Relaxed point defects in Zn2SnGeN4 (Pmn21)

Each is one defect in a periodic cell, named by the atoms that it adds and removes. Nearby atoms may have rearranged, and its site needn't be the most stable one. Unless it was free, the lattice is the bulk crystal's, which may come from another functional.

One N vacancy (Ge8N31Sn8Zn16, charge -3), loosely relaxed in r2SCAN:
63
Lattice="6.487 5.7021 -5.3347 6.487 -5.7021 -5.3347 -6.487 5.7021 -5.3347" pbc="T T T"
N 6.489 3.798 -14.124
N 4.746 6.599 -13.945
Zn 4.867 4.728 -13.324
Ge 3.282 7.556 -13.343
N 3.238 1.85 -11.454
N 9.739 1.85 -11.455
N 3.253 7.59 -11.471
N 1.56 4.779 -11.386
N 6.488 2.048 -11.273
N 4.963 4.71 -11.278
Zn 4.876 0.939 -10.689
Zn 8.101 0.94 -10.689
Sn 3.209 3.77 -10.694
Ge 6.487 3.823 -10.656
Zn 4.866 6.646 -10.651
Zn 1.643 6.66 -10.687
Ge 0.001 9.534 -10.662
Zn 1.571 0.975 -10.628
Zn 11.406 0.975 -10.63
Ge -0.002 4.024 -10.501
N 6.488 -1.856 -8.794
N 6.489 3.847 -8.778
N 4.762 1.001 -8.654
N 8.216 1.001 -8.654
N -1.749 6.662 -8.657
N 1.752 6.659 -8.655
N 3.248 -2.073 -8.603
N 9.728 -2.073 -8.598
N 1.747 0.897 -8.609
N 3.141 3.663 -8.613
N 4.755 6.65 -8.619
Zn 1.624 -0.975 -7.99
Zn 4.859 -0.943 -8.049
Zn 8.116 -0.943 -8.047
Ge 3.21 1.855 -8.007
Sn 6.489 1.932 -8.007
Sn 0.003 2.078 -8.006
Zn -1.416 4.716 -8.049
Zn 1.423 4.716 -8.043
Zn 4.821 4.743 -8.005
Sn 0.002 7.567 -8.018
Ge 3.255 7.552 -7.996
N 4.926 -0.921 -6.054
N 3.236 1.89 -6.135
N -4.977 4.741 -5.97
N -1.499 4.726 -5.99
N 1.502 4.726 -5.987
N 4.981 4.742 -5.97
N 1.525 -0.992 -5.944
N 6.488 2.054 -5.942
N 6.489 -3.542 -5.843
N 0.001 1.983 -5.821
Sn 3.279 -1.931 -5.36
Zn 4.846 0.959 -5.354
Zn 1.624 0.943 -5.316
Sn -3.237 3.792 -5.339
Ge 0.001 3.782 -5.328
Sn 3.241 3.793 -5.336
N 3.351 -2.04 -3.279
N 1.736 0.947 -3.284
Zn 1.67 -0.959 -2.671
Ge 3.235 1.85 -2.66
Sn 0.002 1.939 -2.604

One N vacancy (Ge8N31Sn8Zn16, charge -1), loosely relaxed in r2SCAN:
63
Lattice="6.487 5.7021 -5.3347 6.487 -5.7021 -5.3347 -6.487 5.7021 -5.3347" pbc="T T T"
N 6.489 3.832 -14.136
N 4.833 6.726 -13.948
Zn 4.898 4.805 -13.341
Ge 3.278 7.569 -13.343
N 3.25 1.844 -11.458
N 9.728 1.844 -11.458
N 3.24 7.565 -11.471
N 1.551 4.748 -11.366
N 6.489 2.048 -11.274
N 4.968 4.714 -11.301
Zn 4.875 0.948 -10.668
Zn 8.102 0.949 -10.666
Zn 1.577 0.97 -10.661
Zn 11.401 0.97 -10.66
Sn 3.226 3.766 -10.708
Ge 6.488 3.829 -10.661
Zn 1.621 6.63 -10.689
Zn 4.859 6.633 -10.674
Ge -0.002 3.866 -10.61
N 6.488 -1.846 -8.779
N 6.488 3.834 -8.783
N 3.199 -2.07 -8.596
N 9.777 -2.068 -8.594
N 1.662 1.021 -8.615
N 4.754 0.986 -8.643
N 8.226 0.986 -8.641
N 3.208 3.658 -8.625
N -1.69 6.621 -8.63
N 1.692 6.618 -8.629
N 4.733 6.654 -8.637
Zn 4.843 -0.955 -8.033
Zn 8.132 -0.955 -8.03
Zn 1.592 -0.897 -8.006
Ge 3.215 1.866 -8.009
Sn 6.49 1.923 -8.001
Zn -1.637 4.721 -7.954
Zn 1.639 4.718 -7.951
Zn 4.848 4.749 -8.006
Ge -3.224 7.545 -7.992
Ge 3.227 7.544 -7.992
Sn 0.002 7.64 -8.006
Sn 0.005 2.231 -7.946
N 3.25 1.864 -6.137
N 6.489 -3.639 -5.986
N 1.521 -0.989 -5.966
N 4.935 -0.951 -6.035
N -4.963 4.733 -5.967
N 4.966 4.734 -5.966
N 6.489 2.047 -5.932
N -1.522 4.72 -5.938
N 1.525 4.721 -5.935
N 0.001 1.996 -5.8
Sn 3.262 -1.936 -5.375
Zn 4.869 0.929 -5.355
Zn 1.631 0.931 -5.339
Sn -3.255 3.751 -5.326
Ge 0.002 3.797 -5.302
Sn 3.258 3.752 -5.324
Ge 6.489 3.832 -5.338
N 3.283 -2.043 -3.291
N 1.758 0.952 -3.303
Zn 1.641 -0.952 -2.672
Sn 0.001 1.923 -2.703

One Zn vacancy (Ge8N32Sn8Zn15, charge -1, atomic moments summing to 0.8 μB), loosely relaxed in r2SCAN:
63
Lattice="6.487 5.7021 -5.3347 6.487 -5.7021 -5.3347 -6.487 5.7021 -5.3347" pbc="T T T"
N 6.478 3.836 -14.127
N 4.773 6.675 -13.965
Zn 4.859 4.757 -13.328
Ge 3.259 7.578 -13.319
N 9.733 1.844 -11.455
N 3.341 1.906 -11.505
N 3.262 7.562 -11.45
N 6.477 2.035 -11.269
N 1.513 4.743 -11.306
N 4.949 4.727 -11.286
Zn 4.829 0.926 -10.653
Zn 8.095 0.94 -10.66
Zn 11.403 0.929 -10.664
Sn 3.21 3.753 -10.656
Ge 6.474 3.832 -10.661
Zn 1.623 6.666 -10.681
Zn 4.885 6.657 -10.676
Ge 0.027 9.546 -10.674
N 6.491 -1.866 -8.796
N 6.485 3.84 -8.796
N -0.005 3.856 -8.793
N 3.249 -2.057 -8.599
N 9.73 -2.035 -8.611
N 1.74 0.95 -8.554
N 4.777 0.979 -8.623
N 8.211 0.987 -8.624
N 3.242 3.65 -8.594
N -1.714 6.665 -8.63
N 1.73 6.672 -8.632
N 4.785 6.672 -8.628
Sn 0.047 1.921 -8.056
Zn 1.628 -0.933 -8.039
Zn 4.859 -0.949 -8.014
Zn 8.113 -0.941 -8.014
Ge 3.224 1.852 -7.995
Sn 6.488 1.951 -7.979
Zn -1.632 4.745 -7.99
Zn 1.628 4.749 -8.003
Zn 4.859 4.75 -8.008
Sn 0.003 7.641 -8.016
Ge 3.259 7.57 -8.005
N 3.257 1.876 -6.109
N 6.379 -3.575 -5.954
N 1.513 -0.992 -5.966
N 4.933 -0.944 -5.967
N -0.002 2.051 -5.958
N -4.975 4.651 -6.021
N -1.53 4.724 -5.954
N 1.516 4.734 -5.963
N 4.967 4.728 -5.968
N 6.463 2.028 -5.913
Zn 1.614 0.95 -5.373
Sn 3.234 -1.941 -5.338
Ge 6.467 -1.833 -5.328
Zn 4.857 0.955 -5.328
Sn -3.288 3.797 -5.341
Ge -0.009 3.816 -5.334
Sn 3.248 3.772 -5.342
N 3.25 -2.052 -3.276
N 1.732 0.975 -3.319
Sn 0.029 1.931 -2.65
Ge 3.248 1.877 -2.68
Zn 1.628 -0.936 -2.648

One Ge vacancy (Ge7N32Sn8Zn16, charge -3, atomic moments summing to 0.7 μB), loosely relaxed in r2SCAN:
63
Lattice="6.487 5.7021 -5.3347 6.487 -5.7021 -5.3347 -6.487 5.7021 -5.3347" pbc="T T T"
N 6.488 3.849 -14.12
N 4.753 6.659 -13.963
Zn 4.854 4.762 -13.308
Ge 3.248 7.571 -13.329
N 3.259 1.852 -11.458
N 9.718 1.852 -11.458
N 3.261 7.564 -11.46
N 1.686 4.878 -11.422
N 6.488 2.041 -11.267
N 4.962 4.694 -11.276
Zn 1.604 0.938 -10.682
Zn 11.372 0.939 -10.681
Zn 4.872 0.951 -10.668
Zn 8.104 0.951 -10.668
Sn 3.162 3.76 -10.669
Ge 6.487 3.821 -10.65
Zn 1.607 6.631 -10.656
Zn 4.895 6.633 -10.685
Ge 0.001 9.546 -10.661
N 6.487 -1.891 -8.825
N 6.489 3.845 -8.775
N 0.001 3.931 -8.665
N 4.761 6.688 -8.653
N 3.233 -2.053 -8.606
N 9.742 -2.053 -8.606
N 1.736 0.956 -8.629
N 4.779 0.995 -8.641
N 8.197 0.993 -8.642
N 3.258 3.65 -8.598
N -1.722 6.695 -8.619
N 1.724 6.695 -8.619
Sn 0.001 2.039 -8.125
Zn 4.889 -0.963 -8.012
Zn 8.084 -0.964 -8.011
Zn 1.635 -0.94 -7.973
Ge 3.241 1.869 -7.995
Sn 6.489 1.945 -7.978
Zn -1.603 4.748 -8.028
Zn 1.605 4.748 -8.028
Zn 4.852 4.779 -8.01
Ge -3.252 7.574 -7.993
Sn 0.001 7.641 -8.001
Ge 3.254 7.573 -7.993
N 4.791 -0.819 -6.09
N 3.227 1.865 -6.125
N 0.001 2.012 -5.977
N -4.942 4.685 -5.969
N 4.944 4.686 -5.97
N 6.489 -3.858 -5.909
N 1.525 -1.007 -5.942
N 6.487 2.059 -5.912
N -1.532 4.739 -5.935
N 1.534 4.739 -5.934
Zn 1.593 0.932 -5.351
Ge 0.001 3.792 -5.372
Sn 3.324 -1.942 -5.335
Zn 4.878 0.931 -5.321
Sn -3.231 3.748 -5.332
Sn 3.233 3.75 -5.331
N 3.232 -2.052 -3.264
N 1.729 0.985 -3.319
Zn 1.638 -0.923 -2.675
Sn 0.001 1.949 -2.545

One interstitial N atom (Ge8N33Sn8Zn16, charge +1), loosely relaxed in r2SCAN:
65
Lattice="6.487 5.7021 -5.3347 6.487 -5.7021 -5.3347 -6.487 5.7021 -5.3347" pbc="T T T"
N 6.47 3.883 -14.13
N 4.77 6.727 -13.963
Zn 4.827 4.795 -13.415
Ge 3.247 7.611 -13.326
N 3.246 1.865 -11.532
N 9.734 1.867 -11.464
N 3.247 7.582 -11.459
N 6.471 2.079 -11.26
N 1.521 4.766 -11.328
N 4.971 4.767 -11.328
Sn 3.246 3.78 -10.849
Zn 1.627 0.951 -10.711
Zn 4.865 0.951 -10.712
Ge 0.016 3.855 -10.665
Ge 6.476 3.856 -10.664
Zn 1.619 6.677 -10.69
Zn 4.875 6.68 -10.691
Ge 0.035 9.55 -10.655
Zn 8.097 1.002 -10.647
Zn 11.372 1.001 -10.648
N 6.508 -1.819 -8.797
N 0.035 3.866 -8.79
N 6.459 3.867 -8.789
N 9.733 -2.038 -8.721
N 1.678 0.909 -8.665
N 4.817 0.91 -8.666
N 3.245 3.335 -8.717
N 1.689 6.793 -8.66
N 4.806 6.793 -8.66
N 3.246 -2.016 -8.589
N 8.211 1.023 -8.628
N -1.708 6.68 -8.646
Zn 8.149 -0.908 -8.08
Zn 1.594 -0.987 -7.99
Zn 4.896 -0.987 -7.993
Ge 3.247 1.559 -7.955
Sn 0.013 1.958 -7.997
Sn 6.482 1.958 -7.996
Zn -1.647 4.768 -8.011
Ge 3.248 7.612 -7.995
Sn -0.043 7.715 -7.996
Zn 1.343 5.038 -7.889
Zn 5.148 5.036 -7.889
N 3.244 4.249 -7.848
N 3.247 1.787 -6.132
N 1.516 -0.97 -5.961
N 4.977 -0.972 -5.963
N -4.944 4.734 -5.977
N -1.538 4.735 -5.978
N 6.51 -3.624 -5.926
N 0.016 2.073 -5.938
N 6.478 2.073 -5.937
N 1.455 4.792 -5.923
N 5.037 4.791 -5.923
Sn 3.246 3.782 -5.524
Sn 3.246 -1.928 -5.344
Zn 1.595 0.942 -5.325
Zn 4.899 0.939 -5.325
Sn -3.241 3.776 -5.324
Ge -0.03 3.848 -5.321
N 3.246 -2.022 -3.277
N 1.715 0.979 -3.311
Zn 1.653 -0.931 -2.674
Ge 3.247 1.892 -2.744
Sn 0.051 2.013 -2.661

One interstitial N atom (Ge8N33Sn8Zn16, charge +3), loosely relaxed in r2SCAN:
65
Lattice="6.487 5.7021 -5.3347 6.487 -5.7021 -5.3347 -6.487 5.7021 -5.3347" pbc="T T T"
N 6.487 3.881 -14.138
N 4.773 6.736 -13.975
Zn 4.926 4.852 -13.427
Ge 3.247 7.609 -13.317
N 3.246 1.808 -11.529
N 9.735 1.874 -11.454
N 3.249 7.58 -11.452
N 6.466 2.072 -11.254
Sn 3.246 3.81 -11.318
N 1.488 4.794 -11.331
N 5.004 4.793 -11.333
Zn 1.62 0.952 -10.692
Zn 4.872 0.952 -10.692
Zn 8.108 1.006 -10.655
Zn 11.364 1.005 -10.657
Ge 0.006 3.847 -10.659
Ge 6.486 3.847 -10.66
Zn 1.634 6.69 -10.661
Zn 4.864 6.688 -10.661
Ge 0.028 9.538 -10.66
N 3.245 3.45 -8.928
N 6.492 -1.821 -8.802
N 0.033 3.852 -8.789
N 6.459 3.852 -8.789
N 3.246 -2.018 -8.601
N 1.697 0.952 -8.64
N 4.796 0.953 -8.64
N 8.208 1.034 -8.64
N -1.683 6.654 -8.647
N 1.692 6.771 -8.631
N 4.801 6.77 -8.632
N 9.733 -2.06 -8.538
N 3.242 4.366 -8.249
Zn 8.052 -0.849 -8.09
Zn 1.608 -1.009 -7.98
Zn 4.883 -1.007 -7.981
Sn -0.005 1.969 -7.976
Sn 6.498 1.969 -7.976
Zn -1.648 4.744 -7.998
Ge 3.247 7.618 -7.978
Sn -0.042 7.72 -7.985
Ge 3.247 1.41 -7.823
Zn 1.229 5.055 -7.842
Zn 5.264 5.054 -7.842
N 3.246 1.848 -6.064
N 1.524 -0.968 -5.961
N 4.969 -0.967 -5.961
N -4.961 4.745 -5.969
N -1.522 4.745 -5.968
N 6.515 -3.63 -5.92
N 0.006 2.065 -5.926
N 6.488 2.064 -5.925
N 1.518 4.749 -5.915
N 4.974 4.749 -5.916
Sn 3.246 -1.928 -5.324
Zn 1.556 0.931 -5.311
Zn 4.936 0.932 -5.309
Sn -3.241 3.78 -5.337
Ge -0.023 3.836 -5.325
Sn 3.246 3.787 -5.31
N 3.246 -2.025 -3.264
N 1.689 0.952 -3.313
Zn 1.653 -0.956 -2.664
Ge 3.246 1.774 -2.741
Sn 0.048 2.019 -2.651

One interstitial N atom (Ge8N33Sn8Zn16, charge -1), loosely relaxed in r2SCAN:
65
Lattice="6.487 5.7021 -5.3347 6.487 -5.7021 -5.3347 -6.487 5.7021 -5.3347" pbc="T T T"
N 6.441 3.867 -14.153
N 4.723 6.72 -13.98
Zn 4.78 4.768 -13.462
N 3.224 1.903 -11.515
N 9.696 1.865 -11.486
N 3.216 7.563 -11.481
N 1.48 4.764 -11.4
N 4.967 4.755 -11.415
N 6.441 2.037 -11.267
Sn 3.221 3.829 -10.765
Zn 4.815 0.934 -10.709
Zn 8.079 0.935 -10.679
Zn 1.628 0.951 -10.706
Zn 11.329 0.98 -10.669
Ge 6.438 3.828 -10.707
Zn 4.854 6.648 -10.707
Zn 1.564 6.672 -10.725
N 6.508 -1.854 -8.839
N -0.037 3.838 -8.825
N 6.454 3.86 -8.841
N 3.145 4.262 -8.79
N 4.746 0.836 -8.676
N 1.67 0.923 -8.664
N 1.65 6.808 -8.691
N 4.776 6.797 -8.677
N 3.215 -2.025 -8.608
N 8.141 1.028 -8.647
N -1.726 6.66 -8.6
Zn 8.138 -0.924 -8.12
Zn 1.568 -0.987 -8.019
Zn 4.887 -1.03 -8.024
Sn -0.015 1.944 -8.022
Ge 9.677 1.897 -8.017
Sn 6.361 1.967 -8.032
Zn -1.662 4.743 -8.014
Zn 1.457 4.922 -8.047
Zn 4.972 4.918 -8.005
Ge 3.211 7.595 -8.022
Sn -0.056 7.699 -7.997
Ge 3.225 1.533 -7.82
N 3.533 3.305 -7.785
N 1.483 -1.011 -5.993
N 4.967 -1.021 -5.992
N -0.009 2.05 -5.961
N 6.433 2.077 -5.966
N -4.958 4.723 -5.979
N -1.552 4.71 -5.989
N 1.479 4.747 -6.02
N 6.491 -3.658 -5.934
N 3.223 1.528 -5.949
N 5 4.816 -5.948
Sn 3.252 3.651 -5.651
Sn 3.221 -1.933 -5.363
Ge 6.498 -1.877 -5.361
Ge -0.006 3.838 -5.368
Zn 1.514 0.875 -5.27
Zn 4.934 0.868 -5.274
Sn -3.257 3.751 -5.339
Ge 6.467 3.863 -5.35
N 3.218 3.636 -3.458
N 3.211 -2.027 -3.295
N 1.679 0.955 -3.261
Zn 1.601 -0.962 -2.677
Ge 3.22 1.901 -2.739
Sn 0.005 1.987 -2.664

One interstitial N atom (Ge8N33Sn8Zn16, charge -3), loosely relaxed in r2SCAN:
65
Lattice="6.487 5.7021 -5.3347 6.487 -5.7021 -5.3347 -6.487 5.7021 -5.3347" pbc="T T T"
N 6.488 3.816 -14.108
N 4.825 6.715 -13.968
Zn 4.874 4.782 -13.294
Ge 3.283 7.589 -13.339
N 3.298 1.845 -11.63
N 9.712 1.822 -11.467
N 3.247 7.57 -11.474
N 4.908 4.639 -11.261
N 1.541 4.768 -11.327
N 6.452 1.995 -11.248
Zn 1.521 0.965 -10.97
Zn 4.875 6.594 -10.767
Zn 4.8 0.965 -10.666
Zn 8.091 0.963 -10.664
Zn 11.397 0.987 -10.681
Zn 1.64 6.628 -10.675
Ge 0.154 3.678 -10.583
Ge 6.447 3.777 -10.625
Ge 0.016 9.535 -10.645
Sn 3.102 3.611 -10.543
N 1.471 2.399 -9.725
N 6.493 -1.759 -8.861
N 6.489 3.831 -8.753
N -0.156 4.052 -8.703
N 4.738 6.649 -8.734
N -1.721 6.722 -8.689
N 3.279 -2.086 -8.605
N 9.732 -1.959 -8.637
N 4.739 1 -8.626
N 8.225 1.005 -8.637
N 1.718 6.697 -8.637
N 3.349 3.754 -8.44
Sn 0.159 2.02 -8.114
Zn 4.871 -0.933 -7.963
Zn 8.12 -0.92 -7.989
Sn 6.48 1.934 -7.987
Zn -1.735 4.847 -7.975
Zn 1.607 4.756 -8.033
Zn 4.928 4.811 -7.957
Ge 3.266 7.538 -8.003
Sn -0.016 7.612 -7.983
Zn 1.648 -1.101 -7.924
Ge 3.206 1.91 -7.925
N 1.77 0.776 -7.724
N 6.282 -3.632 -6.256
N 3.415 1.972 -6.033
N -4.952 4.723 -5.979
N -1.573 4.774 -5.952
N 1.522 4.77 -5.991
N 1.522 -1.144 -5.862
N 5.023 -1.009 -5.949
N -0.052 2.113 -5.946
N 6.542 2.061 -5.929
N 5.027 4.784 -5.925
Zn 1.66 0.931 -5.592
Ge -0.018 3.88 -5.388
Sn 3.271 3.851 -5.358
Sn 3.312 -1.968 -5.33
Zn 4.938 0.897 -5.349
Sn -3.239 3.755 -5.331
N 1.731 1.002 -3.429
N 3.224 -2.042 -3.258
Sn -0.029 1.987 -2.905
Ge 3.247 1.937 -2.782
Zn 1.629 -0.903 -2.733

One interstitial N atom (Ge8N33Sn8Zn16, charge +2, atomic moments summing to 0.7 μB), loosely relaxed in r2SCAN:
65
Lattice="6.487 5.7021 -5.3347 6.487 -5.7021 -5.3347 -6.487 5.7021 -5.3347" pbc="T T T"
N 6.484 3.882 -14.132
N 4.77 6.725 -13.968
Zn 4.881 4.819 -13.409
Ge 3.246 7.606 -13.322
N 3.247 1.825 -11.528
N 9.734 1.87 -11.457
N 3.248 7.58 -11.456
N 6.471 2.077 -11.256
N 1.502 4.778 -11.326
N 4.991 4.779 -11.326
Sn 3.247 3.787 -11.054
Zn 1.621 0.949 -10.703
Zn 4.871 0.949 -10.703
Zn 11.367 1.001 -10.651
Ge 0.007 3.853 -10.66
Ge 6.486 3.852 -10.658
Zn 1.622 6.685 -10.675
Zn 4.874 6.685 -10.674
Ge 0.028 9.543 -10.655
Zn 8.103 1.002 -10.649
N 3.247 3.355 -8.857
N 6.498 -1.822 -8.798
N 0.027 3.863 -8.787
N 6.464 3.863 -8.785
N 1.688 0.937 -8.651
N 4.807 0.936 -8.651
N -1.7 6.674 -8.653
N 3.246 -2.02 -8.592
N 9.735 -2.046 -8.608
N 8.21 1.021 -8.632
N 1.692 6.771 -8.641
N 4.8 6.771 -8.64
Zn 8.101 -0.884 -8.074
N 3.244 4.306 -8.128
Zn 1.606 -0.984 -7.985
Zn 4.888 -0.987 -7.988
Sn 0.002 1.961 -7.988
Sn 6.492 1.961 -7.987
Zn -1.653 4.764 -8.005
Ge 3.245 7.613 -7.985
Sn -0.04 7.714 -7.991
Ge 3.248 1.551 -7.926
Zn 1.291 5.029 -7.863
Zn 5.197 5.028 -7.864
N 3.247 1.855 -6.123
N 1.521 -0.967 -5.96
N 4.971 -0.968 -5.962
N -4.956 4.738 -5.973
N -1.526 4.738 -5.974
N 6.51 -3.625 -5.921
N 0.013 2.07 -5.931
N 6.48 2.069 -5.93
N 1.5 4.762 -5.919
N 4.992 4.761 -5.919
Sn 3.246 3.787 -5.361
Sn 3.246 -1.93 -5.333
Zn 1.588 0.941 -5.328
Zn 4.904 0.938 -5.328
Sn -3.241 3.777 -5.328
Ge -0.023 3.841 -5.321
N 3.246 -2.026 -3.266
N 1.706 0.972 -3.319
Zn 1.656 -0.937 -2.67
Ge 3.246 1.836 -2.731
Sn 0.045 2.011 -2.656

One interstitial N atom (Ge8N33Sn8Zn16, charge -2, atomic moments summing to 0.8 μB), loosely relaxed in r2SCAN:
65
Lattice="6.487 5.7021 -5.3347 6.487 -5.7021 -5.3347 -6.487 5.7021 -5.3347" pbc="T T T"
N 6.491 3.834 -14.115
N 4.818 6.707 -13.972
Zn 4.871 4.782 -13.288
Ge 3.284 7.585 -13.338
N 3.304 1.824 -11.62
N 9.719 1.84 -11.463
N 3.255 7.561 -11.472
N 4.893 4.644 -11.256
N 1.522 4.754 -11.309
N 6.469 2.014 -11.247
Zn 1.556 0.889 -11.018
Zn 4.827 0.965 -10.662
Zn 8.096 0.963 -10.665
Zn 11.387 0.979 -10.682
Zn 1.65 6.629 -10.669
Zn 4.875 6.594 -10.743
Ge 0.005 9.527 -10.653
Sn 3.095 3.598 -10.575
Ge 0.07 3.759 -10.602
Ge 6.444 3.797 -10.636
N 1.394 2.29 -9.791
N 6.495 -1.774 -8.849
N 6.483 3.835 -8.765
N -0.14 4.036 -8.714
N -1.702 6.719 -8.672
N 4.751 6.66 -8.702
N 3.272 -2.069 -8.602
N 9.733 -1.966 -8.617
N 4.775 0.997 -8.614
N 8.237 0.992 -8.636
N 1.727 6.696 -8.632
N 3.301 3.701 -8.482
Sn 0.107 2.021 -8.099
Zn 1.645 -1.05 -7.953
Zn 4.875 -0.935 -7.972
Zn 8.117 -0.925 -7.981
Sn 6.512 1.94 -7.989
Zn -1.723 4.842 -7.969
Zn 1.605 4.763 -8.026
Zn 4.892 4.787 -7.987
Sn 0.001 7.631 -7.981
Ge 3.264 7.555 -7.998
Ge 3.286 1.901 -7.865
N 1.79 0.849 -7.8
N 6.299 -3.601 -6.203
N 4.987 -0.986 -5.951
N 3.414 1.968 -5.992
N -4.953 4.681 -6.001
N 1.523 4.766 -5.989
N 1.509 -1.086 -5.893
N -0.05 2.106 -5.946
N 6.544 2.053 -5.929
N -1.563 4.77 -5.948
N 5.016 4.777 -5.949
Zn 1.653 0.956 -5.571
Ge -0.014 3.875 -5.378
Sn 3.276 -1.952 -5.333
Zn 4.953 0.913 -5.327
Sn -3.23 3.745 -5.332
Sn 3.267 3.861 -5.333
N 1.739 0.999 -3.414
N 3.23 -2.044 -3.264
Sn -0.009 1.983 -2.876
Ge 3.262 1.929 -2.776
Zn 1.629 -0.916 -2.743

One interstitial Zn atom (Ge8N32Sn8Zn17, charge +2), relaxed in r2SCAN:
65
Lattice="6.487 5.7021 -5.3347 6.487 -5.7021 -5.3347 -6.487 5.7021 -5.3347" pbc="T T T"
N 6.499 3.922 -14.128
N 4.789 6.699 -13.997
Zn 4.854 4.801 -13.34
N 3.271 1.841 -11.474
N 9.733 1.84 -11.473
N 3.326 7.593 -11.492
N 1.512 4.707 -11.281
N 4.981 4.727 -11.306
N 6.503 2.074 -11.151
Zn 1.744 6.709 -10.853
Zn 1.653 0.904 -10.689
Zn 11.351 0.9 -10.693
Sn 3.272 3.747 -10.687
Zn 4.897 6.635 -10.683
Ge 0.016 9.522 -10.661
Zn 4.877 0.94 -10.642
Zn 8.128 0.937 -10.642
Ge 6.499 3.878 -10.604
Zn 0.042 5.753 -9.459
N 0.014 3.832 -8.855
N 6.504 -1.887 -8.782
N 1.73 0.993 -8.659
N 6.5 3.866 -8.748
N 4.747 6.647 -8.656
N 3.243 -2.064 -8.583
N 9.76 -2.064 -8.58
N 4.778 0.959 -8.608
N 8.23 0.96 -8.605
N 3.277 3.649 -8.624
N -1.613 6.682 -8.614
N 1.644 6.689 -8.604
Zn 4.877 -0.966 -8.016
Zn 8.127 -0.965 -8.012
Zn 1.658 -0.907 -8.006
Sn 0.016 1.925 -7.992
Ge 3.251 1.875 -8.023
Sn 6.502 1.944 -8.026
Ge 9.757 1.88 -8.025
Zn 4.867 4.75 -7.982
Ge -3.219 7.557 -8.005
Ge 3.249 7.558 -8.004
Zn -1.723 4.693 -7.907
Zn 1.749 4.679 -7.898
Sn 0.012 7.843 -7.839
N 3.204 1.885 -6.155
N 6.502 -3.777 -6.008
N 1.531 -0.976 -5.972
N 5 -1.001 -5.954
N -4.943 4.695 -5.963
N 4.973 4.691 -5.96
N 6.502 2.016 -5.93
N 0.015 2.051 -5.933
N -1.507 4.731 -5.934
N 1.538 4.727 -5.93
Zn 4.779 0.993 -5.489
Sn 3.241 -1.956 -5.356
Ge 6.497 -2.045 -5.443
Zn 1.623 0.935 -5.357
Sn -3.226 3.766 -5.308
Ge 0.014 3.824 -5.315
Sn 3.257 3.759 -5.306
N 3.238 -2.05 -3.292
N 1.77 0.947 -3.327
Zn 1.646 -0.95 -2.653
Sn 0.016 1.88 -2.743

One interstitial Ge atom (Ge9N32Sn8Zn16, charge +4), loosely relaxed in r2SCAN:
65
Lattice="6.487 5.7021 -5.3347 6.487 -5.7021 -5.3347 -6.487 5.7021 -5.3347" pbc="T T T"
N 6.504 3.922 -14.188
N 4.668 6.65 -14.039
Zn 4.882 4.784 -13.443
N 3.272 1.743 -11.534
N 9.698 1.872 -11.47
N 3.22 7.529 -11.457
N 5.11 4.818 -11.409
N 6.468 2.08 -11.292
Sn 3.524 3.673 -11.028
N 1.59 4.497 -10.804
Zn 1.596 0.944 -10.746
Zn 4.909 0.898 -10.682
Zn 11.312 0.915 -10.732
Ge 6.552 3.861 -10.673
Zn 1.617 6.6 -10.663
Zn 8.086 1.07 -10.563
Zn 4.815 6.645 -10.635
Ge 1.676 3.59 -9.079
N 6.482 -1.902 -8.757
N 1.683 1.615 -8.796
N 3.486 3.608 -8.772
N -0.152 3.74 -8.824
N 6.508 3.855 -8.813
N 4.822 0.929 -8.658
N -1.704 6.662 -8.684
N 9.75 -2.093 -8.556
N 3.254 -2.003 -8.649
N 8.178 0.967 -8.582
N 4.725 6.691 -8.644
N 1.685 6.801 -8.645
Zn 8.132 -0.958 -8.279
Zn 1.635 -1.133 -7.972
Zn 4.864 -0.961 -8.045
Ge 3.389 1.836 -7.978
Ge 9.691 1.871 -7.982
Sn 6.488 1.969 -7.989
Zn -1.668 4.792 -7.983
Zn 4.912 4.816 -8.027
Ge 3.266 7.649 -8.003
Sn -0.086 7.75 -8.035
Sn -0.193 1.825 -7.888
Zn 1.528 5.427 -7.421
N 3.273 1.832 -6.142
N 6.437 -3.727 -6.012
N 1.564 -0.951 -6.017
N 4.914 -0.957 -6.022
N -4.946 4.75 -5.981
N -1.498 4.698 -5.976
N 4.973 4.705 -6.005
N -0.012 2.009 -5.876
N 6.518 2.035 -5.931
N 1.545 4.697 -5.746
Ge 6.31 -1.976 -5.486
Zn 1.635 0.94 -5.373
Zn 4.918 0.934 -5.353
Sn -3.246 3.752 -5.381
Ge 6.517 3.838 -5.385
Sn 3.23 -1.936 -5.315
Sn 3.323 3.707 -5.317
Ge -0.038 3.78 -5.285
N 1.715 0.924 -3.362
N 3.256 -2.055 -3.257
Zn 1.639 -0.959 -2.676
Ge 3.229 1.775 -2.728
Sn 0.003 1.87 -2.733
